Relaxed crystal structures

Li2AgGa (F-43m), relaxed in r2SCAN:
{"group": "F-43m", "cell": {"a": 6.242}, "sites": [["Li", "4a", 0, 0, 0], ["Li", "4c", 0.25, 0.25, 0.25], ["Ag", "4b", 0.5, 0.5, 0.5], ["Ga", "4d", 0.75, 0.75, 0.75]]}

Li2MgAl (F-43m), relaxed in r2SCAN:
{"group": "F-43m", "cell": {"a": 6.628}, "sites": [["Li", "4a", 0, 0, 0], ["Li", "4c", 0.25, 0.25, 0.25], ["Mg", "4b", 0.5, 0.5, 0.5], ["Al", "4d", 0.75, 0.75, 0.75]]}

Li2ZnAl (F-43m), relaxed in r2SCAN:
{"group": "F-43m", "cell": {"a": 6.175}, "sites": [["Li", "4a", 0, 0, 0], ["Li", "4c", 0.25, 0.25, 0.25], ["Zn", "4b", 0.5, 0.5, 0.5], ["Al", "4d", 0.75, 0.75, 0.75]]}

Li2AlSi (F-43m), relaxed in r2SCAN:
{"group": "F-43m", "cell": {"a": 6.201}, "sites": [["Li", "4a", 0, 0, 0], ["Li", "4c", 0.25, 0.25, 0.25], ["Al", "4b", 0.5, 0.5, 0.5], ["Si", "4d", 0.75, 0.75, 0.75]]}

Li2MgZn (Fm-3m), relaxed in r2SCAN:
{"group": "Fm-3m", "cell": {"a": 6.434}, "sites": [["Li", "8c", 0.25, 0.25, 0.25], ["Mg", "4b", 0.5, 0.5, 0.5], ["Zn", "4a", 0, 0, 0]]}

Li2BeSi (F-43m), relaxed in r2SCAN:
{"group": "F-43m", "cell": {"a": 5.732}, "sites": [["Li", "4a", 0, 0, 0], ["Li", "4c", 0.25, 0.25, 0.25], ["Be", "4b", 0.5, 0.5, 0.5], ["Si", "4d", 0.75, 0.75, 0.75]]}
